Relaxed crystal structures

PdO (Fm-3m), relaxed in r2SCAN:
{"group": "Fm-3m", "cell": {"a": 4.509}, "sites": [["Pd", "4a", 0, 0, 0], ["O", "4b", 0.5, 0.5, 0.5]]}
